Relaxed crystal structures

VRe2 (I4/mmm), relaxed in PBE:
{"group": "I4/mmm", "cell": {"a": 3.055, "c": 9.214}, "sites": [["V", "2a", 0, 0, 0], ["Re", "4e", 0, 0, 0.3387]]}

Re2Be (I4/mmm), relaxed in PBE:
{"group": "I4/mmm", "cell": {"a": 3.008, "c": 8.49}, "sites": [["Be", "2a", 0, 0, 0], ["Re", "4e", 0, 0, 0.3386]]}

V2Os (I4/mmm), relaxed in PBE:
{"group": "I4/mmm", "cell": {"a": 2.991, "c": 9.08}, "sites": [["Os", "2a", 0, 0, 0], ["V", "4e", 0, 0, 0.3307]]}

Re2Si (I4/mmm), relaxed in PBE:
{"group": "I4/mmm", "cell": {"a": 2.93, "c": 9.603}, "sites": [["Si", "2a", 0, 0, 0], ["Re", "4e", 0, 0, 0.3421]]}

VOs2 (I4/mmm), relaxed in PBE:
{"group": "I4/mmm", "cell": {"a": 2.705, "c": 11.689}, "sites": [["V", "2a", 0, 0, 0], ["Os", "4e", 0, 0, 0.3287]]}

Os2Si (I4/mmm), relaxed in PBE:
{"group": "I4/mmm", "cell": {"a": 2.897, "c": 9.611}, "sites": [["Si", "2a", 0, 0, 0], ["Os", "4e", 0, 0, 0.3498]]}

Os2Be (I4/mmm), relaxed in PBE:
{"group": "I4/mmm", "cell": {"a": 2.804, "c": 9.242}, "sites": [["Be", "2a", 0, 0, 0], ["Os", "4e", 0, 0, 0.3446]]}
